Relaxed surfaces of ScTa2C3 (Immm)

Miller indices refer to the conventional cell with roughly a = 3.2 Å, b = 4.5 Å, c = 9.6 Å. A slab's termination, or an adsorbate's site, needn't be the most stable one. Unless it was free, the lattice is the bulk crystal's, which may come from another functional.

A (010) slab with O added as an adsorbate (24 C, 1 O, 8 Sc and 16 Ta atoms), relaxed in RPBE with the first 24 atoms held:
49
Lattice="6.403 0 0 0 9.6513 0 0 0 21.6763" pbc="T T F"
Sc 0 0 6.136
Sc 3.201 0 6.136
C 1.601 1.714 6.181
C 4.802 1.714 6.181
C 1.601 4.826 6.157
C 4.802 4.826 6.157
C 1.601 7.938 6.181
C 4.802 7.938 6.181
Ta 0 3.235 6.375
Ta 3.201 3.235 6.375
Ta 0 6.417 6.375
Ta 3.201 6.417 6.375
C 0 0 8.401
C 3.201 0 8.401
Ta 1.601 1.554 8.467
Ta 4.802 1.554 8.467
C 0 3.173 8.454
C 3.201 3.173 8.454
Sc 1.601 4.826 8.506
Sc 4.802 4.826 8.506
C 0 6.478 8.454
C 3.201 6.478 8.454
Ta 1.601 8.097 8.467
Ta 4.802 8.097 8.467
Sc 3.201 0.003 10.662
C 1.602 1.66 10.713
C 4.801 1.66 10.713
Ta 0 3.284 10.728
Ta 3.201 3.279 10.708
Ta 0 6.389 10.673
Ta 3.201 6.39 10.71
C 1.6 8.002 10.721
C 4.803 8.002 10.721
Sc 0 9.648 10.665
C 1.605 4.837 10.782
C 4.798 4.837 10.782
Ta 1.599 1.6 12.791
Ta 4.804 1.6 12.792
Ta 1.631 8.105 12.799
Ta 4.772 8.105 12.799
C 0 3.052 12.93
C 0 0.02 12.986
C 3.201 3.119 12.998
C 3.201 6.556 12.988
C 3.201 9.649 13.031
Sc 1.604 4.827 13.083
Sc 4.799 4.827 13.083
C 0 6.616 13.251
O 0 5.638 14.244

A (010) slab with O added as an adsorbate (24 C, 1 O, 8 Sc and 16 Ta atoms), relaxed in RPBE with the first 24 atoms held:
49
Lattice="6.403 0 0 0 9.6513 0 0 0 21.6763" pbc="T T F"
Sc 0 0 6.136
Sc 3.201 0 6.136
C 1.601 1.714 6.181
C 4.802 1.714 6.181
C 1.601 4.826 6.157
C 4.802 4.826 6.157
C 1.601 7.938 6.181
C 4.802 7.938 6.181
Ta 0 3.235 6.375
Ta 3.201 3.235 6.375
Ta 0 6.417 6.375
Ta 3.201 6.417 6.375
C 0 0 8.401
C 3.201 0 8.401
Ta 1.601 1.554 8.467
Ta 4.802 1.554 8.467
C 0 3.173 8.454
C 3.201 3.173 8.454
Sc 1.601 4.826 8.506
Sc 4.802 4.826 8.506
C 0 6.478 8.454
C 3.201 6.478 8.454
Ta 1.601 8.097 8.467
Ta 4.802 8.097 8.467
Sc 0.005 -0.001 10.669
Sc 3.198 0 10.66
C 1.594 1.652 10.719
C 4.793 1.651 10.719
Ta 3.185 3.256 10.694
Ta 6.388 3.256 10.702
Ta 0.015 6.383 10.727
Ta 3.193 6.382 10.727
C 1.6 7.998 10.722
C 4.799 8 10.712
C 1.592 4.819 10.778
C 4.804 4.821 10.773
Ta 1.585 1.59 12.801
Ta 4.796 1.596 12.796
Ta 4.751 8.097 12.773
C 3.25 6.545 12.927
Ta 1.626 8.085 12.85
C 3.183 3.102 13.006
C 6.391 3.108 12.988
Sc 4.749 4.778 13.023
C 3.163 9.649 13.011
C 6.382 9.645 13.037
Sc 1.581 4.812 13.065
C 6.322 6.535 13.069
O 0.801 6.546 14.178

A (010) slab with OH added as an adsorbate (24 C, 1 H, 1 O, 8 Sc and 16 Ta atoms), relaxed in RPBE with the first 24 atoms held:
50
Lattice="6.403 0 0 0 9.6513 0 0 0 21.6763" pbc="T T F"
Sc 0 0 6.136
Sc 3.201 0 6.136
C 1.601 1.714 6.181
C 4.802 1.714 6.181
C 1.601 4.826 6.157
C 4.802 4.826 6.157
C 1.601 7.938 6.181
C 4.802 7.938 6.181
Ta 0 3.235 6.375
Ta 3.201 3.235 6.375
Ta 0 6.417 6.375
Ta 3.201 6.417 6.375
C 0 0 8.401
C 3.201 0 8.401
Ta 1.601 1.554 8.467
Ta 4.802 1.554 8.467
C 0 3.173 8.454
C 3.201 3.173 8.454
Sc 1.601 4.826 8.506
Sc 4.802 4.826 8.506
C 0 6.478 8.454
C 3.201 6.478 8.454
Ta 1.601 8.097 8.467
Ta 4.802 8.097 8.467
Sc 0.023 0.028 10.688
Sc 3.183 0.026 10.685
C 1.602 1.675 10.699
C 4.804 1.657 10.725
Ta 0.027 3.24 10.736
Ta 3.173 3.239 10.728
Ta 0 6.39 10.706
Ta 3.203 6.389 10.705
C 1.602 8 10.721
C 4.804 8.002 10.714
C 1.601 4.821 10.783
C 4.801 4.827 10.766
Ta 4.806 1.589 12.804
Ta 1.603 8.055 12.8
Ta 4.801 8.072 12.797
C 3.212 3.115 12.986
C 6.38 3.128 12.969
Sc 1.598 4.833 13.045
Sc 4.802 4.825 13.031
C 0.002 6.54 12.984
C 3.199 6.541 12.985
C 3.22 9.632 13.012
C 6.392 9.639 13.034
Ta 1.613 1.583 13.163
O 1.616 1.592 15.131
H 1.007 1.034 15.634

A (010) slab with OH added as an adsorbate (24 C, 1 H, 1 O, 8 Sc and 16 Ta atoms), relaxed in RPBE with the first 24 atoms held:
50
Lattice="6.403 0 0 0 9.6513 0 0 0 21.6763" pbc="T T F"
Sc 0 0 6.136
Sc 3.201 0 6.136
C 1.601 1.714 6.181
C 4.802 1.714 6.181
C 1.601 4.826 6.157
C 4.802 4.826 6.157
C 1.601 7.938 6.181
C 4.802 7.938 6.181
Ta 0 3.235 6.375
Ta 3.201 3.235 6.375
Ta 0 6.417 6.375
Ta 3.201 6.417 6.375
C 0 0 8.401
C 3.201 0 8.401
Ta 1.601 1.554 8.467
Ta 4.802 1.554 8.467
C 0 3.173 8.454
C 3.201 3.173 8.454
Sc 1.601 4.826 8.506
Sc 4.802 4.826 8.506
C 0 6.478 8.454
C 3.201 6.478 8.454
Ta 1.601 8.097 8.467
Ta 4.802 8.097 8.467
Sc 0 0.001 10.654
Sc 3.201 0 10.66
C 1.607 1.652 10.708
C 4.796 1.652 10.708
Ta 0 3.275 10.737
Ta 3.201 3.275 10.735
Ta 0 6.373 10.747
Ta 3.201 6.37 10.739
C 1.607 7.999 10.708
C 4.796 7.999 10.708
C 1.604 4.825 10.805
C 4.799 4.825 10.805
Ta 1.603 1.581 12.789
Ta 4.8 1.581 12.789
Ta 1.605 8.075 12.788
Ta 4.798 8.075 12.788
C 0 3.023 12.897
C 0 6.638 12.902
C 0 0.001 13.005
C 3.201 0.001 13.004
C 3.201 3.111 13.002
C 3.201 6.538 13.007
Sc 1.532 4.818 13.215
Sc 4.871 4.818 13.215
O 0 4.827 14.833
H 0 5.689 15.283

A (010) slab with OH added as an adsorbate (24 C, 1 H, 1 O, 8 Sc and 16 Ta atoms), relaxed in RPBE with the first 24 atoms held:
50
Lattice="6.403 0 0 0 9.6513 0 0 0 21.6763" pbc="T T F"
Sc 0 0 6.136
Sc 3.201 0 6.136
C 1.601 1.714 6.181
C 4.802 1.714 6.181
C 1.601 4.826 6.157
C 4.802 4.826 6.157
C 1.601 7.938 6.181
C 4.802 7.938 6.181
Ta 0 3.235 6.375
Ta 3.201 3.235 6.375
Ta 0 6.417 6.375
Ta 3.201 6.417 6.375
C 0 0 8.401
C 3.201 0 8.401
Ta 1.601 1.554 8.467
Ta 4.802 1.554 8.467
C 0 3.173 8.454
C 3.201 3.173 8.454
Sc 1.601 4.826 8.506
Sc 4.802 4.826 8.506
C 0 6.478 8.454
C 3.201 6.478 8.454
Ta 1.601 8.097 8.467
Ta 4.802 8.097 8.467
Sc 0.003 0 10.664
Sc 3.198 0 10.664
C 1.6 1.655 10.718
C 4.802 1.656 10.71
Ta 0.012 3.277 10.738
Ta 3.188 3.277 10.737
Ta 0.012 6.374 10.738
Ta 3.188 6.375 10.737
C 1.6 7.997 10.718
C 4.802 7.996 10.71
C 1.6 4.826 10.776
C 4.802 4.826 10.795
Ta 1.6 1.583 12.799
Ta 4.802 1.587 12.797
Ta 1.6 8.069 12.799
Ta 4.802 8.064 12.797
C 0.002 0 13.011
C 3.199 0 13.011
C 3.216 3.087 12.963
C 6.387 3.085 12.962
C 3.216 6.565 12.963
C 6.387 6.566 12.962
Sc 4.802 4.826 13.063
Sc 1.601 4.826 13.381
O 1.596 4.826 15.3
H 1.574 4.826 16.261

A (010) slab (24 C, 8 Sc and 16 Ta atoms), relaxed in RPBE with the first 24 atoms held:
48
Lattice="6.403 0 0 0 9.6513 0 0 0 21.6763" pbc="T T F"
Sc 0 0 6.136
Sc 3.201 0 6.136
C 1.601 1.714 6.181
C 4.802 1.714 6.181
C 1.601 4.826 6.157
C 4.802 4.826 6.157
C 1.601 7.938 6.181
C 4.802 7.938 6.181
Ta 0 3.235 6.375
Ta 3.201 3.235 6.375
Ta 0 6.417 6.375
Ta 3.201 6.417 6.375
C 0 0 8.401
C 3.201 0 8.401
Ta 1.601 1.554 8.467
Ta 4.802 1.554 8.467
C 0 3.173 8.454
C 3.201 3.173 8.454
Sc 1.601 4.826 8.506
Sc 4.802 4.826 8.506
C 0 6.478 8.454
C 3.201 6.478 8.454
Ta 1.601 8.097 8.467
Ta 4.802 8.097 8.467
Sc 0 0.001 10.67
Sc 3.202 0.001 10.67
C 1.601 1.654 10.726
C 4.802 1.654 10.727
Ta 0 3.267 10.71
Ta 3.201 3.267 10.71
Ta 0 6.386 10.708
Ta 3.202 6.386 10.708
C 1.601 7.999 10.726
C 4.802 7.998 10.726
C 1.601 4.826 10.777
C 4.802 4.826 10.776
Ta 1.601 1.591 12.805
Ta 4.803 1.59 12.805
Ta 1.601 8.061 12.805
Ta 4.802 8.06 12.805
C 0 0.002 13.02
C 3.201 0.002 13.019
C 0 3.113 12.995
C 3.201 3.113 12.995
Sc 1.601 4.827 13.041
Sc 4.802 4.827 13.04
C -0.001 6.54 12.998
C 3.202 6.54 12.998
